Relaxed surfaces of MnAlCu2 (Fm-3m)

Miller indices refer to the conventional cell with roughly a = 5.9 Å. A slab's termination, or an adsorbate's site, needn't be the most stable one. Unless it was free, the lattice is the bulk crystal's, which may come from another functional.

A (100) slab (3 Al, 6 Cu and 3 Mn atoms, net moment 11.8 μB), relaxed in r2SCAN with the first 6 atoms held:
12
Lattice="4.1767 0 0 0 4.1767 0 0 0 21.6634" pbc="T T F"
Cu 2.088 0 5.921
Cu 0 2.088 5.921
Mn 0 0 7.348
Al 2.088 2.088 7.329
Cu 2.088 0 8.843
Cu 0 2.088 8.843
Al 0 0 10.309
Mn 2.088 2.088 10.284
Cu 2.088 0 11.801
Cu 0 2.088 11.801
Al 2.088 2.088 13.201
Mn 0 0 13.35

A (100) slab with Cl added as an adsorbate (6 Al, 1 Cl, 12 Cu and 6 Mn atoms, net moment 23.8 μB), relaxed in r2SCAN with the first 12 atoms held:
25
Lattice="4.1767 4.1767 0 -4.1767 4.1767 0 0 0 21.6634" pbc="T T F"
Cu 0 2.088 5.921
Cu -2.088 4.177 5.921
Cu 2.088 4.177 5.921
Cu 0 6.265 5.921
Mn 0 0 7.348
Al -2.088 2.088 7.329
Al 2.088 2.088 7.329
Mn 0 4.177 7.348
Cu 0 2.088 8.843
Cu -2.088 4.177 8.843
Cu 2.088 4.177 8.843
Cu 0 6.265 8.843
Mn 2.105 2.105 10.283
Al 0.015 4.191 10.312
Al 4.165 4.165 10.287
Mn 2.076 6.252 10.274
Cu 0.018 2.054 11.746
Cu -2.123 4.194 11.746
Cu 2.142 4.179 11.864
Cu 0.002 6.319 11.864
Al -2.065 2.112 13.163
Al 2.09 2.09 13.18
Mn -0.022 4.154 13.239
Mn 0.054 0.054 13.433
Cl 1.365 1.365 15.217

A (100) slab with Cl added as an adsorbate (6 Al, 1 Cl, 12 Cu and 6 Mn atoms, net moment 23.9 μB), relaxed in r2SCAN with the first 12 atoms held:
25
Lattice="4.1767 4.1767 0 -4.1767 4.1767 0 0 0 21.6634" pbc="T T F"
Cu 0 2.088 5.921
Cu -2.088 4.177 5.921
Cu 2.088 4.177 5.921
Cu 0 6.265 5.921
Mn 0 0 7.348
Al -2.088 2.088 7.329
Al 2.088 2.088 7.329
Mn 0 4.177 7.348
Cu 0 2.088 8.843
Cu -2.088 4.177 8.843
Cu 2.088 4.177 8.843
Cu 0 6.265 8.843
Al 0 0 10.297
Mn -2.088 2.088 10.267
Mn 2.088 2.088 10.292
Al 0 4.177 10.297
Cu 0.001 2.088 11.801
Cu -2.088 4.177 11.801
Cu 2.088 4.176 11.801
Cu -0.001 6.265 11.801
Al -2.088 2.088 13.189
Al 2.088 2.088 13.183
Mn 0 0 13.302
Mn 0 4.177 13.302
Cl 2.088 2.088 15.37

A (100) slab with Cl added as an adsorbate (6 Al, 1 Cl, 12 Cu and 6 Mn atoms, net moment 23.9 μB), relaxed in r2SCAN with the first 12 atoms held:
25
Lattice="4.1767 4.1767 0 -4.1767 4.1767 0 0 0 21.6634" pbc="T T F"
Cu 0 2.088 5.921
Cu -2.088 4.177 5.921
Cu 2.088 4.177 5.921
Cu 0 6.265 5.921
Mn 0 0 7.348
Al -2.088 2.088 7.329
Al 2.088 2.088 7.329
Mn 0 4.177 7.348
Cu 0 2.088 8.843
Cu -2.088 4.177 8.843
Cu 2.088 4.177 8.843
Cu 0 6.265 8.843
Mn -2.088 2.106 10.289
Al -4.165 4.178 10.297
Al -0.012 4.178 10.297
Mn -2.088 6.253 10.267
Cu 2.088 4.187 11.741
Cu -0.001 2.09 11.807
Cu 0.001 6.267 11.807
Cu -2.088 4.193 11.855
Al -2.088 2.106 13.171
Al 2.088 2.109 13.181
Mn 0.048 4.184 13.317
Mn 4.128 4.184 13.317
Cl 2.088 5.668 15.293

A (100) slab with OH added as an adsorbate (6 Al, 12 Cu, 1 H, 6 Mn and 1 O atoms, net moment 23.9 μB), relaxed in r2SCAN with the first 12 atoms held:
26
Lattice="4.1767 4.1767 0 -4.1767 4.1767 0 0 0 21.6634" pbc="T T F"
Cu 0 2.088 5.921
Cu -2.088 4.177 5.921
Cu 2.088 4.177 5.921
Cu 0 6.265 5.921
Mn 0 0 7.348
Al -2.088 2.088 7.329
Al 2.088 2.088 7.329
Mn 0 4.177 7.348
Cu 0 2.088 8.843
Cu -2.088 4.177 8.843
Cu 2.088 4.177 8.843
Cu 0 6.265 8.843
Mn -2.109 2.11 10.28
Al -4.149 4.153 10.31
Al -0.014 4.192 10.288
Mn -2.068 6.241 10.293
Cu 0.012 2.115 11.721
Cu 2.07 4.163 11.709
Cu -2.007 4.171 11.896
Cu -0.005 6.193 11.894
Mn -0.015 0.027 13.211
Al 2.075 2.092 13.211
Al 2.124 6.22 13.187
Mn 0.094 4.084 13.446
O 1.299 2.824 14.7
H 1.872 3.31 15.303

A (100) slab with OH added as an adsorbate (6 Al, 12 Cu, 1 H, 6 Mn and 1 O atoms, net moment 23.9 μB), relaxed in r2SCAN with the first 12 atoms held:
26
Lattice="4.1767 4.1767 0 -4.1767 4.1767 0 0 0 21.6634" pbc="T T F"
Cu 0 2.088 5.921
Cu -2.088 4.177 5.921
Cu 2.088 4.177 5.921
Cu 0 6.265 5.921
Mn 0 0 7.348
Al -2.088 2.088 7.329
Al 2.088 2.088 7.329
Mn 0 4.177 7.348
Cu 0 2.088 8.843
Cu -2.088 4.177 8.843
Cu 2.088 4.177 8.843
Cu 0 6.265 8.843
Mn 2.088 2.114 10.297
Al 0.021 4.181 10.298
Al 4.156 4.181 10.298
Mn 2.088 6.245 10.268
Cu -2.088 4.183 11.694
Cu -0.004 2.098 11.803
Cu 0.004 6.274 11.803
Cu 2.088 4.203 11.884
Al -2.088 2.115 13.201
Al 2.088 2.113 13.171
Mn -4.091 4.192 13.321
Mn -0.086 4.192 13.321
O -2.088 5.422 14.731
H -2.088 5.895 15.569
